Relaxed structures from a DFT study of the etch step *ReCl2 + *Cl → ReCl3(g) (the Re is an adatom, and takes Cl from the terrace) on Re(0001) with 5.7 Cl per nm² on its terrace

They can include metastable forms and reference structures, such as a clean host or a free molecule. Learned potentials proposed many of the starting structures, and made any amorphous part.

A slab (Cl8Re65), relaxed in r2SCAN+rVV10 with the first 32 atoms held:
73
Lattice="11.006 0 0 -5.503 9.5315 0 0 0 22.5" pbc="T T F"
Re 0 1.589 6
Re 2.752 1.589 6
Re 5.503 1.589 6
Re 8.255 1.589 6
Re -1.376 3.971 6
Re 1.376 3.971 6
Re 4.127 3.971 6
Re 6.879 3.971 6
Re -2.752 6.354 6
Re 0 6.354 6
Re 2.752 6.354 6
Re 5.503 6.354 6
Re -4.127 8.737 6
Re -1.376 8.737 6
Re 1.376 8.737 6
Re 4.127 8.737 6
Re 1.376 0.794 8.226
Re 4.127 0.794 8.226
Re 6.879 0.794 8.226
Re 9.63 0.794 8.226
Re 0 3.177 8.226
Re 2.752 3.177 8.226
Re 5.503 3.177 8.226
Re 8.255 3.177 8.226
Re -1.376 5.56 8.226
Re 1.376 5.56 8.226
Re 4.127 5.56 8.226
Re 6.879 5.56 8.226
Re -2.752 7.943 8.226
Re 0 7.943 8.226
Re 2.752 7.943 8.226
Re 5.503 7.943 8.226
Re -0.01 1.582 10.514
Re 5.513 1.581 10.514
Re 8.254 1.591 10.472
Re -1.363 3.987 10.518
Re 1.4 3.953 10.492
Re 4.103 3.953 10.491
Re 6.866 3.987 10.518
Re -0.027 6.368 10.482
Re 5.53 6.368 10.482
Re 1.385 8.723 10.494
Re 4.118 8.723 10.494
Re -4.135 8.759 10.514
Re -1.368 8.759 10.514
Re 2.751 1.588 10.594
Re -2.752 6.335 10.582
Re 2.751 6.35 10.568
Re 8.255 3.228 12.522
Re -2.752 7.977 12.51
Re 6.918 0.785 12.571
Re 9.591 0.785 12.571
Re 0.009 3.161 12.561
Re 5.494 3.161 12.56
Re -0.001 7.889 12.56
Re 5.503 7.889 12.56
Re 2.752 7.954 12.643
Re 1.41 0.775 12.739
Re 4.093 0.775 12.74
Re 2.752 3.218 12.662
Re 1.273 5.489 12.66
Re 4.23 5.489 12.66
Re -1.371 5.592 12.874
Re 6.873 5.592 12.878
Cl 5.68 1.634 14.55
Re 2.752 5.616 14.507
Cl -0.178 1.633 14.55
Cl 2.752 0.015 14.672
Cl 8.254 4.45 14.651
Cl -0.667 7.002 14.806
Cl 6.171 7.004 14.807
Cl 2.752 7.797 15.234
Cl 2.753 3.475 15.357

A slab (Cl8Re65), relaxed in r2SCAN+rVV10 with the first 32 atoms held:
73
Lattice="11.006 0 0 -5.503 9.5315 0 0 0 22.5" pbc="T T F"
Re 0 1.589 6
Re 2.752 1.589 6
Re 5.503 1.589 6
Re 8.255 1.589 6
Re -1.376 3.971 6
Re 1.376 3.971 6
Re 4.127 3.971 6
Re 6.879 3.971 6
Re -2.752 6.354 6
Re 0 6.354 6
Re 2.752 6.354 6
Re 5.503 6.354 6
Re -4.127 8.737 6
Re -1.376 8.737 6
Re 1.376 8.737 6
Re 4.127 8.737 6
Re 1.376 0.794 8.226
Re 4.127 0.794 8.226
Re 6.879 0.794 8.226
Re 9.63 0.794 8.226
Re 0 3.177 8.226
Re 2.752 3.177 8.226
Re 5.503 3.177 8.226
Re 8.255 3.177 8.226
Re -1.376 5.56 8.226
Re 1.376 5.56 8.226
Re 4.127 5.56 8.226
Re 6.879 5.56 8.226
Re -2.752 7.943 8.226
Re 0 7.943 8.226
Re 2.752 7.943 8.226
Re 5.503 7.943 8.226
Re 0.002 1.605 10.524
Re 2.766 1.577 10.518
Re 5.489 1.577 10.518
Re 8.252 1.605 10.524
Re -1.376 3.955 10.544
Re 1.352 3.97 10.454
Re 6.902 3.97 10.454
Re -2.753 6.366 10.479
Re 0.001 6.366 10.479
Re 2.762 6.355 10.549
Re 5.493 6.355 10.549
Re -4.137 8.734 10.522
Re 1.385 8.734 10.522
Re 4.127 8.723 10.537
Re -1.376 8.759 10.489
Re 4.127 3.975 10.579
Re 9.63 0.744 12.521
Re -1.376 5.511 12.495
Re 1.369 0.827 12.571
Re 6.886 0.827 12.571
Re 1.375 5.578 12.569
Re 6.879 5.578 12.569
Re -2.753 7.928 12.573
Re 0.001 7.927 12.573
Re 4.127 0.746 12.673
Re 2.654 3.22 12.661
Re 5.6 3.22 12.662
Re 4.127 5.542 12.661
Re 2.659 7.911 12.74
Re 5.595 7.911 12.74
Re 0.051 3.146 12.825
Re 8.204 3.146 12.825
Re 4.127 3.113 14.509
Cl -1.376 4.268 14.597
Cl -3.936 7.049 14.638
Cl 1.184 7.049 14.638
Cl 4.127 8.747 14.56
Cl 0.729 1.766 14.794
Cl 7.524 1.766 14.794
Cl 4.127 0.905 15.237
Cl 4.128 5.256 15.314

A slab (Cl8Re65), relaxed in r2SCAN+rVV10 with the first 32 atoms held:
73
Lattice="11.006 0 0 -5.503 9.5315 0 0 0 22.5" pbc="T T F"
Re 0 1.589 6
Re 2.752 1.589 6
Re 5.503 1.589 6
Re 8.255 1.589 6
Re -1.376 3.971 6
Re 1.376 3.971 6
Re 4.127 3.971 6
Re 6.879 3.971 6
Re -2.752 6.354 6
Re 0 6.354 6
Re 2.752 6.354 6
Re 5.503 6.354 6
Re -4.127 8.737 6
Re -1.376 8.737 6
Re 1.376 8.737 6
Re 4.127 8.737 6
Re 1.376 0.794 8.226
Re 4.127 0.794 8.226
Re 6.879 0.794 8.226
Re 9.63 0.794 8.226
Re 0 3.177 8.226
Re 2.752 3.177 8.226
Re 5.503 3.177 8.226
Re 8.255 3.177 8.226
Re -1.376 5.56 8.226
Re 1.376 5.56 8.226
Re 4.127 5.56 8.226
Re 6.879 5.56 8.226
Re -2.752 7.943 8.226
Re 0 7.943 8.226
Re 2.752 7.943 8.226
Re 5.503 7.943 8.226
Re 5.501 1.579 10.436
Re 2.743 6.348 10.433
Re 2.753 1.596 10.488
Re -1.366 3.966 10.542
Re 1.376 3.967 10.515
Re 6.892 3.975 10.525
Re -2.766 6.348 10.492
Re 5.511 6.342 10.502
Re -0.002 6.378 10.544
Re -4.12 8.738 10.47
Re 1.357 8.729 10.494
Re 4.13 8.76 10.537
Re -0.012 1.59 10.613
Re 8.277 1.578 10.576
Re 4.125 3.969 10.593
Re -1.375 8.731 10.552
Re -1.418 5.565 12.545
Re 2.768 7.947 12.524
Re 1.401 0.789 12.558
Re 4.134 0.802 12.558
Re 6.872 0.78 12.558
Re 2.741 3.164 12.634
Re 1.388 5.595 12.57
Re 6.856 5.563 12.649
Re -2.805 7.921 12.597
Re 5.545 7.928 12.56
Re 5.55 3.086 12.675
Re 0.067 3.223 12.723
Re 8.23 3.176 12.651
Re 4.066 5.628 12.663
Re 0.088 7.934 12.828
Re 9.625 0.733 12.979
Re 4.796 4.359 14.527
Cl -1.513 8.858 14.539
Cl 0.324 1.553 14.629
Cl -1.374 4.232 14.573
Cl 4.18 8.366 14.626
Cl 7.924 1.515 14.659
Cl 0.883 6.637 14.779
Cl 6.618 5.522 15.328
Cl 2.988 3.268 15.364

A slab (Cl5Re64), relaxed in r2SCAN+rVV10 with the first 32 atoms held:
69
Lattice="11.006 0 0 -5.503 9.5315 0 0 0 22.5" pbc="T T F"
Re 0 1.589 6
Re 2.752 1.589 6
Re 5.503 1.589 6
Re 8.255 1.589 6
Re -1.376 3.971 6
Re 1.376 3.971 6
Re 4.127 3.971 6
Re 6.879 3.971 6
Re -2.752 6.354 6
Re 0 6.354 6
Re 2.752 6.354 6
Re 5.503 6.354 6
Re -4.127 8.737 6
Re -1.376 8.737 6
Re 1.376 8.737 6
Re 4.127 8.737 6
Re 1.376 0.794 8.226
Re 4.127 0.794 8.226
Re 6.879 0.794 8.226
Re 9.63 0.794 8.226
Re 0 3.177 8.226
Re 2.752 3.177 8.226
Re 5.503 3.177 8.226
Re 8.255 3.177 8.226
Re -1.376 5.56 8.226
Re 1.376 5.56 8.226
Re 4.127 5.56 8.226
Re 6.879 5.56 8.226
Re -2.752 7.943 8.226
Re 0 7.943 8.226
Re 2.752 7.943 8.226
Re 5.503 7.943 8.226
Re 2.75 1.587 10.496
Re 5.504 1.587 10.497
Re 1.362 3.962 10.517
Re 4.127 3.976 10.513
Re 6.893 3.962 10.518
Re -2.753 6.359 10.491
Re 0.001 6.359 10.49
Re 2.758 6.353 10.506
Re 5.496 6.353 10.507
Re -4.131 8.741 10.489
Re -1.376 8.743 10.544
Re 1.379 8.741 10.489
Re -0.016 1.592 10.611
Re 8.27 1.592 10.61
Re -1.376 3.971 10.581
Re 4.127 8.748 10.58
Re 1.395 0.79 12.576
Re 4.127 0.845 12.618
Re 6.858 0.79 12.576
Re 2.754 3.175 12.577
Re 5.501 3.175 12.577
Re 4.127 5.529 12.605
Re -1.376 5.6 12.565
Re 1.385 5.567 12.56
Re 6.87 5.567 12.561
Re -2.808 7.918 12.606
Re 0.056 7.917 12.606
Re 2.707 7.899 12.616
Re 5.547 7.899 12.615
Re 0.085 3.219 12.748
Re 8.171 3.218 12.748
Re 9.63 0.742 12.903
Cl -1.375 8.717 14.49
Cl 0.329 1.569 14.643
Cl 7.925 1.57 14.64
Cl -1.377 4.294 14.585
Cl 4.127 8.337 14.598

A slab (Cl5Re64), relaxed in r2SCAN+rVV10 with the first 32 atoms held:
69
Lattice="11.006 0 0 -5.503 9.5315 0 0 0 22.5" pbc="T T F"
Re 0 1.589 6
Re 2.752 1.589 6
Re 5.503 1.589 6
Re 8.255 1.589 6
Re -1.376 3.971 6
Re 1.376 3.971 6
Re 4.127 3.971 6
Re 6.879 3.971 6
Re -2.752 6.354 6
Re 0 6.354 6
Re 2.752 6.354 6
Re 5.503 6.354 6
Re -4.127 8.737 6
Re -1.376 8.737 6
Re 1.376 8.737 6
Re 4.127 8.737 6
Re 1.376 0.794 8.226
Re 4.127 0.794 8.226
Re 6.879 0.794 8.226
Re 9.63 0.794 8.226
Re 0 3.177 8.226
Re 2.752 3.177 8.226
Re 5.503 3.177 8.226
Re 8.255 3.177 8.226
Re -1.376 5.56 8.226
Re 1.376 5.56 8.226
Re 4.127 5.56 8.226
Re 6.879 5.56 8.226
Re -2.752 7.943 8.226
Re 0 7.943 8.226
Re 2.752 7.943 8.226
Re 5.503 7.943 8.226
Re -0.002 1.59 10.517
Re 2.75 1.586 10.498
Re 8.259 1.58 10.508
Re -1.369 3.969 10.511
Re 6.869 3.963 10.537
Re -2.745 6.349 10.527
Re -0.006 6.352 10.544
Re 2.744 6.352 10.501
Re 5.499 6.354 10.522
Re -4.133 8.733 10.501
Re -1.384 8.739 10.532
Re 1.379 8.74 10.501
Re 4.128 8.736 10.548
Re 5.51 1.586 10.556
Re 1.372 3.966 10.551
Re 4.136 3.959 10.559
Re 1.405 0.773 12.571
Re 4.077 0.808 12.613
Re 6.877 0.775 12.608
Re 9.628 0.863 12.632
Re 2.729 3.161 12.611
Re 8.301 3.188 12.564
Re 4.143 5.547 12.602
Re 6.841 5.541 12.59
Re -1.415 5.582 12.648
Re 1.417 5.596 12.634
Re -0.011 7.921 12.609
Re 2.701 7.901 12.614
Re 5.545 7.946 12.614
Re -2.746 7.951 12.644
Re -0.048 3.149 12.66
Re 5.517 3.242 12.758
Cl 4.099 8.75 14.511
Cl 5.507 1.463 14.574
Cl 1.362 3.968 14.563
Cl -1.391 7.145 14.633
Cl 5.455 4.906 14.675

A slab (Cl5Re64), relaxed in r2SCAN+rVV10 with the first 32 atoms held:
69
Lattice="11.006 0 0 -5.503 9.5315 0 0 0 22.5" pbc="T T F"
Re 0 1.589 6
Re 2.752 1.589 6
Re 5.503 1.589 6
Re 8.255 1.589 6
Re -1.376 3.971 6
Re 1.376 3.971 6
Re 4.127 3.971 6
Re 6.879 3.971 6
Re -2.752 6.354 6
Re 0 6.354 6
Re 2.752 6.354 6
Re 5.503 6.354 6
Re -4.127 8.737 6
Re -1.376 8.737 6
Re 1.376 8.737 6
Re 4.127 8.737 6
Re 1.376 0.794 8.226
Re 4.127 0.794 8.226
Re 6.879 0.794 8.226
Re 9.63 0.794 8.226
Re 0 3.177 8.226
Re 2.752 3.177 8.226
Re 5.503 3.177 8.226
Re 8.255 3.177 8.226
Re -1.376 5.56 8.226
Re 1.376 5.56 8.226
Re 4.127 5.56 8.226
Re 6.879 5.56 8.226
Re -2.752 7.943 8.226
Re 0 7.943 8.226
Re 2.752 7.943 8.226
Re 5.503 7.943 8.226
Re 0 1.588 10.514
Re 2.749 1.589 10.5
Re 8.255 1.586 10.526
Re -1.376 3.968 10.515
Re 4.138 3.964 10.536
Re -2.745 6.354 10.524
Re 0.002 6.351 10.542
Re 2.752 6.351 10.508
Re 5.5 6.357 10.496
Re -4.131 8.737 10.507
Re -1.376 8.737 10.519
Re 1.38 8.744 10.506
Re 4.131 8.731 10.548
Re 5.512 1.597 10.573
Re 1.378 3.968 10.551
Re 6.873 3.962 10.567
Re 1.402 0.772 12.573
Re 4.088 0.784 12.592
Re 6.879 0.751 12.628
Re 9.628 0.862 12.623
Re -0.052 3.147 12.644
Re 2.769 3.162 12.616
Re 8.331 3.17 12.638
Re 4.132 5.55 12.573
Re -1.381 5.596 12.619
Re 1.418 5.594 12.639
Re 6.858 5.595 12.581
Re -2.73 7.948 12.627
Re -0.014 7.927 12.611
Re 2.701 7.903 12.615
Re 5.553 7.9 12.632
Re 5.453 3.199 12.766
Cl 1.369 3.942 14.533
Cl 7.016 4.121 14.545
Cl 4.127 8.74 14.49
Cl 5.407 1.399 14.584
Cl -1.365 7.138 14.645

A slab (Cl8Re65), relaxed in r2SCAN+rVV10 with the first 32 atoms held:
73
Lattice="11.006 0 0 -5.503 9.5315 0 0 0 22.5" pbc="T T F"
Re 0 1.589 6
Re 2.752 1.589 6
Re 5.503 1.589 6
Re 8.255 1.589 6
Re -1.376 3.971 6
Re 1.376 3.971 6
Re 4.127 3.971 6
Re 6.879 3.971 6
Re -2.752 6.354 6
Re 0 6.354 6
Re 2.752 6.354 6
Re 5.503 6.354 6
Re -4.127 8.737 6
Re -1.376 8.737 6
Re 1.376 8.737 6
Re 4.127 8.737 6
Re 1.376 0.794 8.226
Re 4.127 0.794 8.226
Re 6.879 0.794 8.226
Re 9.63 0.794 8.226
Re 0 3.177 8.226
Re 2.752 3.177 8.226
Re 5.503 3.177 8.226
Re 8.255 3.177 8.226
Re -1.376 5.56 8.226
Re 1.376 5.56 8.226
Re 4.127 5.56 8.226
Re 6.879 5.56 8.226
Re -2.752 7.943 8.226
Re 0 7.943 8.226
Re 2.752 7.943 8.226
Re 5.503 7.943 8.226
Re 0.004 6.356 10.445
Re -0.004 1.596 10.545
Re 2.754 1.607 10.493
Re 5.5 1.589 10.495
Re 1.378 3.959 10.549
Re 4.106 3.972 10.484
Re 6.891 3.967 10.526
Re -2.747 6.373 10.514
Re 5.503 6.366 10.465
Re -4.111 8.742 10.534
Re -1.375 8.738 10.533
Re 1.388 8.723 10.493
Re 4.117 8.739 10.487
Re 8.254 1.601 10.563
Re -1.374 3.959 10.563
Re 2.756 6.353 10.596
Re -1.381 5.539 12.547
Re 9.645 0.732 12.613
Re 1.381 0.813 12.571
Re 4.096 0.813 12.567
Re 6.871 0.805 12.566
Re 5.519 3.155 12.568
Re 6.885 5.604 12.574
Re 0 7.922 12.574
Re 5.526 7.922 12.551
Re 0.018 3.178 12.747
Re 2.765 3.179 12.659
Re 4.23 5.515 12.698
Re 1.269 5.579 12.704
Re 2.744 7.974 12.652
Re 8.159 3.181 12.783
Re -2.808 7.911 12.774
Cl 0.064 1.365 14.594
Cl -1.408 4.218 14.607
Re 2.815 5.606 14.626
Cl -1.258 8.812 14.556
Cl 6.768 2.256 14.655
Cl 6.805 7.088 14.667
Cl 2.825 3.264 15.103
Cl 2.684 7.927 15.086
Cl 3.221 5.622 16.961

A slab (Cl8Re65), relaxed in r2SCAN+rVV10 with the first 32 atoms held:
73
Lattice="11.006 0 0 -5.503 9.5315 0 0 0 22.5" pbc="T T F"
Re 0 1.589 6
Re 2.752 1.589 6
Re 5.503 1.589 6
Re 8.255 1.589 6
Re -1.376 3.971 6
Re 1.376 3.971 6
Re 4.127 3.971 6
Re 6.879 3.971 6
Re -2.752 6.354 6
Re 0 6.354 6
Re 2.752 6.354 6
Re 5.503 6.354 6
Re -4.127 8.737 6
Re -1.376 8.737 6
Re 1.376 8.737 6
Re 4.127 8.737 6
Re 1.376 0.794 8.226
Re 4.127 0.794 8.226
Re 6.879 0.794 8.226
Re 9.63 0.794 8.226
Re 0 3.177 8.226
Re 2.752 3.177 8.226
Re 5.503 3.177 8.226
Re 8.255 3.177 8.226
Re -1.376 5.56 8.226
Re 1.376 5.56 8.226
Re 4.127 5.56 8.226
Re 6.879 5.56 8.226
Re -2.752 7.943 8.226
Re 0 7.943 8.226
Re 2.752 7.943 8.226
Re 5.503 7.943 8.226
Re 5.501 6.362 10.425
Re 0 1.586 10.495
Re 2.749 1.606 10.491
Re 5.506 1.597 10.545
Re -1.385 3.967 10.528
Re 1.4 3.967 10.485
Re 4.13 3.955 10.542
Re -2.752 6.373 10.511
Re 0.003 6.366 10.47
Re -4.122 8.741 10.53
Re -1.387 8.743 10.536
Re 1.389 8.738 10.5
Re 4.118 8.719 10.5
Re 8.254 1.6 10.564
Re 6.878 3.957 10.565
Re 2.739 6.353 10.604
Re 6.89 5.537 12.54
Re 6.853 0.748 12.608
Re 1.405 0.81 12.568
Re 4.119 0.815 12.574
Re 9.637 0.806 12.569
Re -0.017 3.154 12.568
Re 2.717 3.191 12.641
Re -1.374 5.603 12.571
Re -0.019 7.922 12.552
Re 5.513 7.928 12.562
Re 1.292 5.512 12.682
Re 4.25 5.587 12.68
Re 2.752 7.982 12.695
Re 5.476 3.177 12.771
Re 8.348 3.181 12.788
Re -2.696 7.907 12.779
Cl 5.396 1.399 14.608
Cl 6.913 4.222 14.599
Re 2.879 5.771 14.598
Cl -4.244 8.813 14.558
Cl 9.711 2.236 14.662
Cl -1.302 7.081 14.668
Cl 2.371 3.422 15.076
Cl 2.784 8.036 15.164
Cl 3.935 5.499 16.678

A slab (Cl8Re65), relaxed in r2SCAN+rVV10 with the first 32 atoms held:
73
Lattice="11.006 0 0 -5.503 9.5315 0 0 0 22.5" pbc="T T F"
Re 0 1.589 6
Re 2.752 1.589 6
Re 5.503 1.589 6
Re 8.255 1.589 6
Re -1.376 3.971 6
Re 1.376 3.971 6
Re 4.127 3.971 6
Re 6.879 3.971 6
Re -2.752 6.354 6
Re 0 6.354 6
Re 2.752 6.354 6
Re 5.503 6.354 6
Re -4.127 8.737 6
Re -1.376 8.737 6
Re 1.376 8.737 6
Re 4.127 8.737 6
Re 1.376 0.794 8.226
Re 4.127 0.794 8.226
Re 6.879 0.794 8.226
Re 9.63 0.794 8.226
Re 0 3.177 8.226
Re 2.752 3.177 8.226
Re 5.503 3.177 8.226
Re 8.255 3.177 8.226
Re -1.376 5.56 8.226
Re 1.376 5.56 8.226
Re 4.127 5.56 8.226
Re 6.879 5.56 8.226
Re -2.752 7.943 8.226
Re 0 7.943 8.226
Re 2.752 7.943 8.226
Re 5.503 7.943 8.226
Re 0.007 1.586 10.493
Re 2.764 1.601 10.517
Re 5.499 1.573 10.45
Re 8.258 1.591 10.516
Re -1.372 3.973 10.528
Re 1.39 3.968 10.483
Re 6.885 3.989 10.515
Re -0.011 6.347 10.475
Re 5.527 6.334 10.487
Re 2.741 6.366 10.497
Re -4.107 8.742 10.547
Re 4.12 8.729 10.531
Re 4.134 3.974 10.572
Re -2.759 6.363 10.553
Re -1.386 8.738 10.555
Re 1.393 8.722 10.552
Re 1.386 5.607 12.543
Re 4.186 0.84 12.608
Re 6.927 0.783 12.587
Re 9.613 0.784 12.585
Re 1.342 0.852 12.592
Re 0.029 3.172 12.596
Re 2.732 3.185 12.64
Re 8.253 3.193 12.607
Re -1.378 5.577 12.595
Re -0.004 7.917 12.558
Re 5.47 7.932 12.556
Re 5.572 3.078 12.694
Re 6.866 5.567 12.669
Re 4.114 5.671 12.673
Re -2.764 7.906 12.767
Re 2.719 7.966 12.934
Cl -1.318 3.979 14.543
Cl -4.338 8.812 14.534
Re 4.809 4.241 14.616
Cl -1.209 8.801 14.556
Cl 8.37 0.182 14.671
Cl 1.721 6.652 14.769
Cl 2.741 3.217 15.091
Cl 6.722 5.553 15.117
Cl 5.21 3.567 16.849
